Relaxed point defects in GaSeSiAs (P-6m2)

Each is one defect in a periodic cell, named by the atoms that it adds and removes. Nearby atoms may have rearranged, and its site needn't be the most stable one. Unless it was free, the lattice is the bulk crystal's, which may come from another functional.

Ga in place of one Se atom (As14Ga15Se13Si14, charge +3), loosely relaxed in r2SCAN+rVV10:
56
Lattice="7.4008 6.4093 0 -1.8502 9.6139 0 0 0 16.0078" pbc="T T T"
Ga -1.816 9.501 1.147
Ga 1.833 3.243 1.233
Ga -0.013 6.444 1.324
Ga 3.723 6.389 1.314
Ga 5.656 9.576 1.325
Ga 1.888 9.663 1.334
Ga 3.728 12.847 1.329
Se 1.822 5.323 2.508
Se 5.646 5.432 2.519
Se 3.77 8.526 2.506
Se -0.018 8.644 2.516
Se 5.58 11.729 2.528
Se 1.798 11.833 2.507
Ga -0.053 2.251 3.745
As 3.655 6.399 5.58
As -0.039 6.45 5.583
As 1.852 9.636 5.574
As 3.667 12.836 5.576
As 1.733 3.169 5.74
As 7.368 6.534 5.719
As 5.602 9.59 5.736
Si 5.51 5.342 6.672
Si 1.803 5.383 6.675
Si 3.672 8.516 6.664
Si 0.024 8.576 6.665
Si 1.86 11.74 6.675
Si 5.536 11.804 6.675
Si -0.021 2.147 6.956
Si 1.84 5.338 9.044
Si 5.552 5.356 9.043
Si -0.017 8.562 9.036
Si 3.703 8.559 9.036
Si 5.542 11.745 9.042
Si 1.829 11.759 9.047
Si -0.013 2.146 9.276
As -0.025 6.424 10.085
As 3.679 6.425 10.084
As 1.826 9.618 10.095
As 3.677 12.831 10.087
As 1.876 3.249 10.193
As 5.472 9.658 10.191
As 5.531 15.975 10.189
Se 0.011 2.152 13.552
Se 5.553 5.327 13.675
Se 1.855 5.362 13.722
Se 0.068 8.553 13.684
Se 1.89 11.758 13.738
Se 3.735 8.547 13.754
Se 5.575 11.753 13.758
Ga 0.019 0.042 14.709
Ga 1.809 3.184 14.774
Ga 5.629 9.584 14.846
Ga 0.012 6.447 14.907
Ga 3.718 6.393 14.898
Ga 1.879 9.625 14.918
Ga 3.721 12.841 14.911

Ga in place of one Se atom (As14Ga15Se13Si14, charge -1), loosely relaxed in r2SCAN+rVV10:
56
Lattice="7.4008 6.4093 0 -1.8502 9.6139 0 0 0 16.0078" pbc="T T T"
Ga 0.086 0.629 1.161
Ga 1.792 2.753 1.189
Ga -0.015 6.412 1.216
Ga 1.886 9.611 1.221
Ga 3.812 12.92 1.196
Ga 3.68 6.298 1.253
Ga 5.653 9.285 1.288
Se 1.751 5.072 2.303
Se 5.728 5.531 2.335
Se -0.054 8.628 2.31
Se 5.566 11.66 2.323
Se 3.601 8.437 2.431
Se 2.006 11.794 2.376
Ga 0.013 2.612 3.219
As -0.016 6.419 5.729
As 3.674 6.413 5.734
As 1.831 9.625 5.745
As 3.685 12.832 5.736
As 1.84 3.214 5.759
As 7.378 6.428 5.76
As 5.523 9.618 5.773
Si -0.001 2.146 6.844
Si 5.536 5.346 6.819
Si 1.846 5.359 6.828
Si -0.002 8.547 6.816
Si 3.673 8.535 6.834
Si 1.865 11.752 6.838
Si 5.548 11.769 6.819
Si -0.009 2.146 9.194
Si 1.845 5.35 9.181
Si 5.547 5.346 9.173
Si -0.006 8.551 9.173
Si 3.685 8.55 9.186
Si 1.854 11.752 9.187
Si 5.548 11.756 9.174
As 1.836 3.215 10.256
As -0.022 6.422 10.26
As 3.685 6.417 10.26
As 7.382 6.416 10.254
As 1.822 9.622 10.266
As 5.521 9.63 10.259
As 3.687 12.831 10.258
Se -0.022 2.205 13.493
Se 1.851 5.338 13.621
Se 5.561 5.398 13.602
Se 3.692 8.533 13.589
Se 0.007 8.584 13.618
Se 1.899 11.77 13.578
Se 5.555 11.768 13.608
Ga -0.002 0.118 14.774
Ga 1.83 3.163 14.769
Ga -0.008 6.436 14.796
Ga 3.679 6.411 14.814
Ga 1.874 9.643 14.791
Ga 5.518 9.615 14.843
Ga 3.719 12.878 14.78

Ga in place of one Se atom (As14Ga15Se13Si14, charge -3), loosely relaxed in r2SCAN+rVV10:
56
Lattice="7.4008 6.4093 0 -1.8502 9.6139 0 0 0 16.0078" pbc="T T T"
Ga 0.04 6.395 1.218
Ga 3.717 6.455 1.226
Ga 1.889 9.622 1.233
Ga 3.726 12.83 1.176
Ga 1.617 3.018 1.41
Ga 5.852 9.486 1.419
Ga 0.018 0.346 1.452
Se 5.547 5.327 2.349
Se 0.043 8.52 2.345
Se 1.907 5.349 2.357
Se 3.721 8.582 2.397
Se 1.942 11.749 2.375
Se 5.57 11.818 2.369
Ga 0.026 2.177 3.129
As 1.791 3.222 5.63
As -0.04 6.418 5.72
As 3.656 6.414 5.729
As 7.362 6.41 5.666
As 1.803 9.618 5.718
As 5.509 9.614 5.663
As 3.675 12.83 5.709
Si -0.025 2.143 6.724
Si 5.531 5.345 6.789
Si 1.822 5.35 6.794
Si -0.029 8.545 6.798
Si 3.658 8.557 6.799
Si 5.527 11.745 6.784
Si 1.83 11.768 6.772
Si -0.023 2.14 9.089
Si 5.524 5.348 9.137
Si 1.83 5.356 9.141
Si 1.827 11.757 9.123
Si 5.529 11.753 9.137
Si -0.014 8.548 9.15
Si 3.668 8.549 9.151
As 1.803 3.204 10.197
As -0.041 6.413 10.24
As 3.671 6.418 10.249
As 7.364 6.431 10.209
As 1.812 9.64 10.24
As 5.526 9.612 10.205
As 3.652 12.825 10.215
Se 1.889 5.345 13.616
Se 5.611 5.4 13.639
Se 3.749 8.574 13.601
Se 1.878 11.765 13.59
Se 5.594 11.759 13.595
Se 0.033 2.161 13.656
Se 0.007 8.593 13.658
Ga 0.026 6.425 14.797
Ga 3.718 6.444 14.801
Ga 1.895 9.637 14.804
Ga 3.727 12.839 14.763
Ga 1.877 3.209 14.939
Ga 5.575 9.637 14.943
Ga 0.019 0.074 14.979

Ga in place of one Se atom (As14Ga15Se13Si14, charge +2, atomic moments summing to 0.6 μB), loosely relaxed in r2SCAN+rVV10:
56
Lattice="7.4008 6.4093 0 -1.8502 9.6139 0 0 0 16.0078" pbc="T T T"
Ga 0.053 0.153 1.128
Ga 1.7 3.137 1.131
Ga 5.793 9.48 1.213
Ga 3.712 6.346 1.272
Ga -0.018 6.461 1.273
Ga 1.928 9.654 1.297
Ga 3.75 12.846 1.268
Se 1.794 5.262 2.424
Se 5.689 5.447 2.432
Se 3.823 8.505 2.428
Se -0.019 8.668 2.44
Se 5.598 11.674 2.437
Se 1.777 11.85 2.409
Ga -0.094 2.269 3.773
As -0.042 6.442 5.643
As 3.647 6.408 5.64
As 1.837 9.626 5.643
As 3.661 12.838 5.651
As 1.759 3.182 5.792
As 7.359 6.495 5.777
As 5.561 9.605 5.809
Si 5.497 5.346 6.748
Si 1.806 5.383 6.747
Si 3.656 8.516 6.749
Si 0.01 8.563 6.739
Si 1.856 11.734 6.751
Si 5.531 11.807 6.753
Si -0.024 2.142 6.973
Si 1.833 5.347 9.111
Si 5.533 5.345 9.113
Si -0.019 8.555 9.106
Si 3.682 8.553 9.114
Si 1.835 11.754 9.117
Si 5.532 11.756 9.114
Si -0.021 2.143 9.297
As 1.863 3.242 10.234
As -0.032 6.423 10.17
As 3.67 6.422 10.174
As 1.814 9.621 10.179
As 5.471 9.653 10.236
As 3.67 12.829 10.179
As 5.52 15.98 10.234
Se 0.026 2.149 13.443
Se 5.569 5.339 13.629
Se 1.86 5.382 13.637
Se 0.072 8.568 13.646
Se 3.733 8.535 13.691
Se 1.91 11.755 13.66
Se 5.588 11.771 13.67
Ga 0.029 0.068 14.679
Ga 1.821 3.196 14.679
Ga 5.642 9.59 14.743
Ga 3.734 12.842 14.846
Ga 3.717 6.383 14.851
Ga 0.017 6.45 14.852
Ga 1.894 9.633 14.874

Ga in place of one Se atom (As14Ga15Se13Si14, charge -2, atomic moments summing to 0.6 μB), loosely relaxed in r2SCAN+rVV10:
56
Lattice="7.4008 6.4093 0 -1.8502 9.6139 0 0 0 16.0078" pbc="T T T"
Ga 0.12 0.461 1.249
Ga 0.035 6.394 1.209
Ga 3.706 6.359 1.223
Ga 1.903 9.611 1.214
Ga 3.791 12.884 1.188
Ga 1.717 2.871 1.276
Ga 5.767 9.387 1.356
Se 1.851 5.207 2.321
Se 5.657 5.436 2.327
Se 0.022 8.56 2.326
Se 5.587 11.738 2.343
Se 3.684 8.499 2.392
Se 1.982 11.767 2.361
Ga 0.023 2.256 3.11
As 1.803 3.237 5.713
As -0.048 6.431 5.744
As 3.648 6.431 5.749
As 7.351 6.429 5.724
As 1.799 9.636 5.747
As 5.492 9.634 5.732
As 3.66 12.845 5.745
Si -0.032 2.159 6.79
Si 1.816 5.37 6.829
Si 5.515 5.361 6.822
Si -0.036 8.561 6.822
Si 3.652 8.563 6.831
Si 1.823 11.772 6.82
Si 5.517 11.767 6.82
Si -0.031 2.16 9.149
Si 1.82 5.374 9.178
Si 5.514 5.364 9.172
Si -0.026 8.561 9.176
Si 3.662 8.561 9.182
Si 1.82 11.772 9.172
Si 5.52 11.771 9.174
As 1.801 3.23 10.24
As 7.358 6.441 10.24
As 5.508 9.634 10.244
As -0.05 6.431 10.269
As 3.659 6.434 10.276
As 1.802 9.645 10.263
As 3.651 12.845 10.252
Se 0.011 2.176 13.569
Se 1.884 5.328 13.609
Se 5.594 5.377 13.599
Se 3.747 8.544 13.585
Se 0.038 8.566 13.601
Se 1.9 11.756 13.58
Se 5.59 11.752 13.594
Ga 0.035 0.062 14.831
Ga 1.866 3.173 14.835
Ga 0.022 6.421 14.788
Ga 3.715 6.417 14.796
Ga 1.9 9.623 14.785
Ga 3.74 12.846 14.774
Ga 5.559 9.622 14.9

Si in place of one Ga atom (As14Ga13Se14Si15, charge -1), loosely relaxed in r2SCAN+rVV10:
56
Lattice="7.4008 6.4093 0 -1.8502 9.6139 0 0 0 16.0078" pbc="T T T"
Ga 1.877 3.024 1.129
Ga 5.706 9.363 1.116
Ga 3.745 6.27 1.181
Si -1.715 9.189 1.21
Ga 3.791 12.69 1.211
Ga 0.055 6.377 1.292
Ga 1.902 9.471 1.267
Se 0.125 1.773 2.307
Se 1.911 5.135 2.363
Se 5.599 5.23 2.417
Se 3.825 8.409 2.351
Se 1.917 11.646 2.364
Se 5.638 11.557 2.361
Se 0.291 8.356 2.705
As 1.803 3.281 5.762
As -0.046 6.481 5.761
As 3.65 6.491 5.753
As 7.356 6.489 5.769
As 1.813 9.706 5.759
As 5.509 9.69 5.757
As 3.653 12.897 5.76
Si -0.032 2.214 6.845
Si 1.823 5.414 6.834
Si 5.513 5.418 6.833
Si -0.022 8.62 6.828
Si 3.668 8.622 6.83
Si 1.82 11.83 6.84
Si 5.515 11.823 6.838
Si -0.03 2.211 9.197
Si 1.823 5.417 9.186
Si 5.518 5.415 9.184
Si -0.025 8.616 9.181
Si 3.661 8.622 9.182
Si 1.825 11.826 9.19
Si 5.521 11.826 9.188
As 1.813 3.286 10.264
As -0.043 6.486 10.263
As 3.655 6.489 10.26
As 7.358 6.478 10.256
As 1.803 9.691 10.266
As 5.498 9.691 10.261
As 3.657 12.899 10.264
Se 0.008 2.248 13.333
Se 5.518 5.305 13.528
Se 1.8 5.395 13.642
Se 3.69 8.553 13.644
Se 1.874 11.731 13.64
Se 5.58 11.802 13.622
Se -0.097 8.64 13.683
Ga 1.785 3.184 14.701
Ga 5.632 9.611 14.704
Ga 3.716 6.369 14.764
Ga 7.177 6.639 14.841
Ga 1.8 9.592 14.839
Ga 3.723 12.845 14.797
Ga -0.041 6.523 14.87

Si in place of one Se atom (As14Ga14Se13Si15, charge +4), loosely relaxed in r2SCAN+rVV10:
56
Lattice="7.4008 6.4093 0 -1.8502 9.6139 0 0 0 16.0078" pbc="T T T"
Ga 2.1 3.326 1.085
Ga -1.793 9.339 1.072
Ga 0.047 6.399 1.285
Ga 3.763 6.377 1.271
Ga 1.885 9.632 1.286
Ga 5.593 9.577 1.33
Ga 3.75 12.802 1.314
Se 1.873 5.279 2.483
Se 5.667 5.395 2.49
Se 3.751 8.497 2.49
Se 0.006 8.6 2.486
Se 5.622 11.71 2.507
Se 1.834 11.783 2.496
Si -0.174 2.224 4.133
As -0.088 6.501 5.549
As 3.591 6.412 5.558
As 1.835 9.657 5.555
As 3.622 12.875 5.561
As 1.642 3.177 5.801
As 7.313 6.612 5.809
As 5.591 9.595 5.838
Si 1.732 5.437 6.681
Si 5.429 5.37 6.686
Si 3.615 8.507 6.681
Si 0.009 8.61 6.663
Si 1.83 11.75 6.675
Si 5.499 11.869 6.677
Si -0.056 2.179 7.117
Si -0.072 8.605 9.044
Si 5.498 11.769 9.05
Si 1.791 5.361 9.059
Si 5.509 5.395 9.062
Si 3.668 8.586 9.059
Si 1.776 11.792 9.057
Si -0.052 2.177 9.413
As -0.072 6.46 10.082
As 3.63 6.451 10.099
As 1.782 9.647 10.092
As 3.634 12.859 10.08
As 7.337 6.368 10.245
As 5.412 9.703 10.243
As 1.858 3.293 10.251
Se 0.059 2.103 13.536
Se 1.911 5.344 13.646
Se 5.591 5.273 13.635
Se 0.12 8.498 13.624
Se 1.959 11.704 13.642
Se 3.784 8.524 13.747
Se 5.615 11.706 13.76
Ga -1.779 9.586 14.647
Ga 1.896 3.153 14.657
Ga 5.687 9.537 14.837
Ga 0.071 6.401 14.863
Ga 3.765 6.358 14.851
Ga 1.903 9.601 14.871
Ga 3.745 12.793 14.885

Si in place of one Se atom (As14Ga14Se13Si15, charge -2), relaxed in r2SCAN+rVV10:
56
Lattice="7.4008 6.4093 0 -1.8502 9.6139 0 0 0 16.0078" pbc="T T T"
Ga 0.014 6.425 1.221
Ga 3.705 6.455 1.227
Ga 1.845 9.631 1.227
Ga 3.706 12.842 1.188
Ga -0.016 0.239 1.395
Ga 1.691 3.125 1.375
Ga 5.738 9.546 1.367
Se 5.525 5.332 2.382
Se 1.884 5.39 2.388
Se 0.018 8.538 2.381
Se 3.695 8.589 2.392
Se 1.908 11.759 2.38
Se 5.554 11.822 2.379
Si 0.015 2.182 2.742
As 1.831 3.207 5.676
As -0.024 6.402 5.724
As 3.676 6.406 5.731
As 7.376 6.389 5.703
As 1.822 9.603 5.724
As 5.517 9.61 5.686
As 3.679 12.814 5.724
Si -0.009 2.131 6.746
Si 1.842 5.332 6.801
Si 5.542 5.33 6.806
Si -0.013 8.53 6.806
Si 3.686 8.542 6.805
Si 1.839 11.742 6.795
Si 5.54 11.734 6.799
Si -0.009 2.129 9.111
Si 1.84 11.746 9.149
Si 1.84 5.339 9.154
Si 5.542 5.334 9.157
Si -0.005 8.538 9.16
Si 3.69 8.536 9.158
Si 5.54 11.744 9.153
As 1.816 3.197 10.218
As -0.025 6.406 10.246
As 3.678 6.405 10.248
As 7.38 6.42 10.226
As 1.829 9.62 10.241
As 5.538 9.606 10.222
As 3.672 12.815 10.239
Se 1.868 5.348 13.622
Se 5.58 5.383 13.624
Se -0.008 8.581 13.633
Se 3.726 8.581 13.622
Se 1.853 11.773 13.607
Se 5.574 11.757 13.605
Se 0.017 2.161 13.679
Ga 0.006 6.432 14.799
Ga 3.704 6.438 14.803
Ga 1.855 9.637 14.803
Ga 3.709 12.838 14.774
Ga 0.001 0.031 14.944
Ga 1.864 3.225 14.925
Ga 5.555 9.645 14.921

Si in place of one Se atom (As14Ga14Se13Si15, charge +3, atomic moments summing to 0.6 μB), loosely relaxed in r2SCAN+rVV10:
56
Lattice="7.4008 6.4093 0 -1.8502 9.6139 0 0 0 16.0078" pbc="T T T"
Ga 1.829 3.195 1.109
Ga -1.79 9.618 1.107
Ga 3.748 6.338 1.273
Ga 0.018 6.431 1.275
Ga 5.888 9.407 1.302
Ga 1.944 9.628 1.293
Ga 3.778 12.796 1.28
Se 1.836 5.259 2.44
Se 5.699 5.397 2.443
Se 3.841 8.486 2.432
Se 0.008 8.638 2.446
Se 5.638 11.643 2.44
Se 1.807 11.81 2.424
Si -0.169 2.243 4.117
As 3.586 6.417 5.573
As -0.091 6.496 5.571
As 1.826 9.652 5.57
As 3.615 12.871 5.586
As 1.664 3.19 5.817
As 7.307 6.587 5.82
As 5.568 9.602 5.852
Si 1.735 5.438 6.71
Si 5.422 5.37 6.71
Si 3.605 8.509 6.708
Si 0 8.607 6.689
Si 1.825 11.744 6.703
Si 5.495 11.865 6.704
Si -0.056 2.176 7.105
Si 1.78 5.372 9.083
Si 5.497 5.391 9.081
Si -0.073 8.595 9.067
Si 3.654 8.579 9.08
Si 1.783 11.79 9.079
Si 5.488 11.777 9.074
Si -0.06 2.171 9.404
As 3.624 6.448 10.137
As -0.084 6.459 10.125
As 1.776 9.647 10.121
As 3.629 12.864 10.122
As 5.41 9.698 10.248
As 1.848 3.289 10.252
As 7.331 6.365 10.255
Se 0.053 2.114 13.482
Se 1.906 5.343 13.634
Se 5.6 5.296 13.633
Se 0.114 8.517 13.635
Se 1.959 11.707 13.646
Se 3.784 8.507 13.705
Se 5.627 11.718 13.698
Ga 1.879 3.153 14.657
Ga -1.778 9.626 14.66
Ga 5.673 9.549 14.809
Ga 0.06 6.407 14.852
Ga 3.755 6.354 14.851
Ga 1.931 9.59 14.872
Ga 3.771 12.799 14.853

Si in place of one Se atom (As14Ga14Se13Si15, charge -1, atomic moments summing to 0.4 μB), relaxed in r2SCAN+rVV10:
56
Lattice="7.4008 6.4093 0 -1.8502 9.6139 0 0 0 16.0078" pbc="T T T"
Ga 0.033 6.408 1.245
Ga 3.708 12.845 1.221
Ga 3.725 6.472 1.26
Ga 1.835 9.637 1.266
Ga -0.005 0.051 1.38
Ga 1.858 3.211 1.373
Ga 5.59 9.637 1.372
Si 0.023 2.167 2.373
Se 5.514 5.321 2.443
Se 1.907 5.41 2.442
Se 0.036 8.511 2.437
Se 5.561 11.849 2.433
Se 3.672 8.59 2.456
Se 1.936 11.753 2.451
As 1.816 3.197 5.695
As -0.034 6.403 5.697
As 3.667 6.403 5.704
As 7.369 6.403 5.697
As 1.817 9.606 5.701
As 5.518 9.609 5.696
As 3.668 12.814 5.7
Si -0.02 2.126 6.773
Si 1.829 5.333 6.777
Si 5.533 5.33 6.779
Si -0.017 8.532 6.778
Si 3.681 8.535 6.779
Si 1.834 11.738 6.777
Si 5.532 11.742 6.778
Si -0.015 2.126 9.13
Si 1.835 5.328 9.132
Si 5.536 5.334 9.133
Si -0.021 8.541 9.133
Si 3.685 8.537 9.133
Si 1.827 11.743 9.131
Si 5.534 11.735 9.133
As 1.815 3.199 10.218
As -0.031 6.406 10.208
As 3.669 6.405 10.214
As 7.368 6.408 10.219
As 1.819 9.61 10.211
As 5.522 9.605 10.217
As 3.667 12.812 10.208
Se 1.885 5.352 13.649
Se 5.573 5.386 13.647
Se 1.865 11.773 13.633
Se 5.579 11.764 13.639
Se 0.026 2.165 13.745
Se 0.009 8.578 13.657
Se 3.724 8.594 13.653
Ga 0.022 6.43 14.824
Ga 3.712 6.453 14.835
Ga 1.856 9.647 14.842
Ga 3.712 12.846 14.804
Ga 1.897 3.238 14.927
Ga -1.843 9.617 14.932
Ga 5.546 9.657 14.927

As in place of one Ga atom (As15Ga13Se14Si14, charge +1, atomic moments summing to 0.6 μB), loosely relaxed in r2SCAN+rVV10:
56
Lattice="7.4008 6.4093 0 -1.8502 9.6139 0 0 0 16.0078" pbc="T T T"
Ga 1.904 3.232 1.2
Ga 0.008 6.4 1.217
Ga 3.652 6.463 1.203
Ga 1.904 9.661 1.214
Ga 5.536 9.655 1.201
Ga 3.708 12.819 1.212
As -1.835 9.611 1.301
Se 0.025 2.195 2.433
Se 1.854 5.344 2.427
Se 5.489 5.366 2.448
Se 3.733 8.571 2.425
Se 1.881 11.777 2.433
Se 5.562 11.778 2.428
Se 0.138 8.525 2.484
As 1.786 3.198 5.742
As -0.06 6.407 5.738
As 3.64 6.399 5.736
As 1.792 9.606 5.74
As 5.49 9.607 5.738
As 3.637 12.812 5.738
As 7.339 6.401 5.75
Si -0.049 2.127 6.814
Si 1.802 5.331 6.809
Si 5.5 5.327 6.813
Si -0.042 8.535 6.814
Si 3.655 8.531 6.808
Si 1.802 11.738 6.81
Si 5.505 11.74 6.806
Si -0.048 2.121 9.167
Si 1.802 5.328 9.165
Si 5.507 5.332 9.167
Si -0.052 8.535 9.168
Si 3.654 8.537 9.164
Si 1.803 11.74 9.167
Si 5.502 11.74 9.163
As 1.787 3.197 10.235
As -0.063 6.402 10.234
As 3.639 6.403 10.232
As 7.339 6.403 10.246
As 1.786 9.607 10.234
As 5.491 9.608 10.234
As 3.639 12.815 10.235
Se 0.017 2.223 13.576
Se 1.855 5.379 13.591
Se 5.527 5.363 13.604
Se 0.03 8.574 13.626
Se 3.709 8.584 13.591
Se 1.87 11.787 13.586
Se 5.561 11.787 13.593
Ga 7.387 6.477 14.658
Ga 1.877 3.248 14.778
Ga -0.001 6.424 14.794
Ga 3.677 6.457 14.784
Ga 1.874 9.668 14.791
Ga 5.543 9.656 14.778
Ga 3.707 12.839 14.787

As in place of one Ga atom (As15Ga13Se14Si14, charge -1, atomic moments summing to 0.5 μB), loosely relaxed in r2SCAN+rVV10:
56
Lattice="7.4008 6.4093 0 -1.8502 9.6139 0 0 0 16.0078" pbc="T T T"
As -1.637 9.154 0.89
Ga 1.871 3.118 1.225
Ga 3.759 6.394 1.158
Ga 5.743 9.558 1.221
Ga 3.74 12.77 1.2
Ga 0.045 6.569 1.387
Ga 1.837 9.505 1.403
Se 1.981 5.251 2.349
Se 5.695 5.365 2.264
Se 3.879 8.51 2.345
Se 0.104 2.055 2.434
Se 1.918 11.728 2.414
Se 5.597 11.729 2.393
Se 0.471 8.329 2.972
As 1.812 3.244 5.734
As -0.049 6.432 5.743
As 3.661 6.447 5.725
As 7.353 6.449 5.736
As 1.824 9.68 5.746
As 5.513 9.658 5.734
As 3.659 12.866 5.742
Si -0.025 2.174 6.811
Si 1.826 5.375 6.809
Si 5.52 5.381 6.822
Si -0.021 8.581 6.795
Si 3.678 8.58 6.806
Si 1.827 11.804 6.831
Si 5.514 11.783 6.825
Si -0.029 2.179 9.167
Si 1.824 5.375 9.163
Si 5.517 5.377 9.175
Si -0.029 8.582 9.151
Si 3.67 8.587 9.16
Si 1.818 11.792 9.179
Si 5.518 11.782 9.172
As -0.041 6.452 10.237
As 3.651 6.459 10.245
As 7.361 6.452 10.237
As 1.803 9.652 10.242
As 1.804 3.25 10.255
As 5.503 9.651 10.251
As 3.658 12.856 10.253
Se 5.39 5.26 13.415
Se -0.038 2.183 13.495
Se -0.025 8.556 13.609
Se 1.768 5.345 13.664
Se 3.654 8.594 13.689
Se 1.829 11.682 13.661
Se 5.574 11.796 13.67
Ga 7.182 6.409 14.57
Ga 3.672 6.39 14.746
Ga 1.806 3.164 14.802
Ga 5.572 9.633 14.811
Ga 3.665 12.835 14.783
Ga -0.03 6.493 14.937
Ga 1.75 9.585 14.942

As in place of one Si atom (As15Ga14Se14Si13, charge -1), relaxed in r2SCAN+rVV10:
56
Lattice="7.4008 6.4093 0 -1.8502 9.6139 0 0 0 16.0078" pbc="T T T"
Ga 1.867 3.19 1.234
Ga 0.01 6.394 1.222
Ga 3.71 6.402 1.218
Ga -1.835 9.6 1.227
Ga 1.865 9.599 1.22
Ga 5.56 9.601 1.23
Ga 3.709 12.808 1.226
Se 0.02 2.124 2.42
Se 1.871 5.331 2.412
Se 5.568 5.333 2.409
Se 0.022 8.531 2.41
Se 3.719 8.53 2.412
Se 1.876 11.73 2.417
Se 5.57 11.74 2.413
As 2.112 3.275 5.639
As 5.214 9.771 5.628
As 5.515 15.971 5.706
As -0.004 6.411 5.79
As 3.694 6.49 5.773
As 1.768 9.612 5.814
As 3.691 12.874 5.78
As -0.008 2.274 6.679
Si 1.907 5.351 6.779
Si 5.542 5.398 6.838
Si 3.64 8.581 6.837
Si 1.89 11.751 6.838
Si 5.531 11.797 6.808
Si -0.08 8.564 6.857
Si 0.012 2.073 9.143
Si 1.858 5.331 9.135
Si 5.57 5.339 9.189
Si -0.036 8.534 9.197
Si 3.692 8.543 9.179
Si 1.852 11.747 9.182
Si 5.55 11.741 9.158
As 1.814 3.204 10.217
As -0.006 6.386 10.236
As 3.679 6.398 10.241
As 5.565 9.596 10.217
As 7.38 6.402 10.308
As 1.821 9.609 10.255
As 3.694 12.806 10.256
Se 0.025 2.122 13.624
Se 1.871 5.326 13.611
Se 5.573 5.327 13.614
Se 0.024 8.529 13.613
Se 3.721 8.533 13.603
Se 1.871 11.738 13.609
Se 5.567 11.731 13.617
Ga 1.868 3.194 14.81
Ga 0.011 6.394 14.801
Ga 3.711 6.398 14.797
Ga -1.834 9.597 14.805
Ga 1.866 9.601 14.798
Ga 5.559 9.595 14.807
Ga 3.709 12.805 14.803

As in place of one Se atom (As15Ga14Se13Si14, charge +1), loosely relaxed in r2SCAN+rVV10:
56
Lattice="7.4008 6.4093 0 -1.8502 9.6139 0 0 0 16.0078" pbc="T T T"
Ga 0.016 6.411 1.312
Ga 3.724 6.458 1.316
Ga 1.84 9.631 1.319
Ga 3.715 12.835 1.308
Ga 0.014 0.026 1.401
Ga 1.872 3.211 1.395
Ga 5.58 9.634 1.391
As 0.028 2.156 2.464
Se 5.549 5.343 2.483
Se 1.897 5.378 2.48
Se 0.029 8.528 2.496
Se 3.698 8.581 2.493
Se 1.904 11.758 2.499
Se 5.569 11.796 2.493
As 1.813 3.179 5.635
As -0.029 6.397 5.64
As 3.675 6.397 5.641
As 7.371 6.406 5.633
As 1.822 9.596 5.633
As 5.534 9.591 5.635
As 3.675 12.803 5.638
Si -0.016 2.115 6.712
Si 1.835 5.322 6.692
Si 5.539 5.321 6.697
Si -0.014 8.532 6.696
Si 3.686 8.532 6.697
Si 1.839 11.725 6.696
Si 5.537 11.728 6.699
Si -0.013 2.109 9.071
Si 1.84 5.306 9.057
Si 5.546 5.316 9.059
Si -0.013 8.517 9.057
Si 3.697 8.518 9.058
Si 1.836 11.726 9.059
Si 5.54 11.718 9.06
As 1.826 3.181 10.14
As -0.023 6.384 10.123
As 3.677 6.384 10.122
As 1.828 9.591 10.122
As 5.525 9.593 10.144
As 3.678 12.796 10.126
As 5.53 15.999 10.14
Se 1.871 5.355 13.738
Se 5.57 5.369 13.743
Se 0.008 8.563 13.729
Se 3.714 8.58 13.729
Se 1.872 11.768 13.726
Se 5.564 11.766 13.719
Se 0.018 2.162 13.823
Ga 1.887 3.233 14.946
Ga 0.003 6.427 14.898
Ga 3.705 6.444 14.902
Ga -1.841 9.619 14.949
Ga 1.845 9.633 14.909
Ga 5.536 9.654 14.947
Ga 3.712 12.839 14.903

Se in place of one Ga atom (As14Ga13Se15Si14, charge +1), loosely relaxed in r2SCAN+rVV10:
56
Lattice="7.4008 6.4093 0 -1.8502 9.6139 0 0 0 16.0078" pbc="T T T"
Se 6.535 6.888 0.637
Ga 1.933 3.222 1.201
Ga 3.738 12.745 1.198
Ga 3.494 6.4 1.322
Ga -0.032 6.522 1.34
Ga 1.787 9.616 1.344
Ga 5.484 9.744 1.305
Se 0.018 2.028 2.266
Se 5.593 5.39 2.273
Se -0.041 8.62 2.432
Se 1.732 5.265 2.531
Se 3.704 8.543 2.471
Se 1.898 11.817 2.473
Se 5.543 11.814 2.542
As 1.814 3.19 5.741
As -0.021 6.416 5.741
As 3.688 6.4 5.738
As 7.373 6.412 5.734
As 1.829 9.618 5.728
As 5.541 9.609 5.738
As 3.678 12.839 5.746
Si -0.012 2.122 6.824
Si 1.842 5.33 6.798
Si 5.55 5.346 6.826
Si 3.694 8.542 6.795
Si -0.009 8.552 6.801
Si 1.843 11.746 6.803
Si 5.544 11.746 6.804
Si -0.01 2.133 9.177
Si 1.846 5.338 9.159
Si 5.542 5.336 9.178
Si -0.001 8.539 9.158
Si 3.697 8.541 9.156
Si 1.842 11.747 9.165
Si 5.544 11.747 9.163
As 1.829 3.209 10.235
As -0.018 6.41 10.23
As 3.677 6.414 10.237
As 7.386 6.405 10.238
As 1.834 9.611 10.23
As 5.524 9.617 10.239
As 3.679 12.815 10.239
Se 0.022 2.226 13.636
Se 5.465 5.309 13.628
Se 1.858 5.352 13.616
Se 0.147 8.466 13.646
Se 1.885 11.714 13.579
Se 5.598 11.757 13.583
Se 3.733 8.555 13.689
Ga -1.782 9.572 14.329
Ga 1.949 3.227 14.788
Ga 3.731 12.751 14.775
Ga 0.002 6.331 14.912
Ga 3.626 6.442 14.895
Ga 1.906 9.661 14.919
Ga 5.525 9.681 14.875
